Relaxed crystal structures

MnV2O5 (Cc), relaxed in r2SCAN+U:
{"group": "Cc", "cell": {"a": 10.229, "b": 5.029, "c": 7.007, "beta": 111.32}, "sites": [["Mn", "4a", 0.135, 0.5105, 0.2], ["V", "4a", -0.0011, -0.0062, -0.0246], ["V", "4a", 0.8685, 0.4826, 0.7521], ["O", "4a", 0.9734, 0.1885, 0.217], ["O", "4a", 0.0611, 0.3397, 0.9102], ["O", "4a", 0.8941, 0.6778, 0.0057], ["O", "4a", 0.1738, 0.8895, 0.1086], ["O", "4a", 0.8144, 0.1816, 0.8226]]}
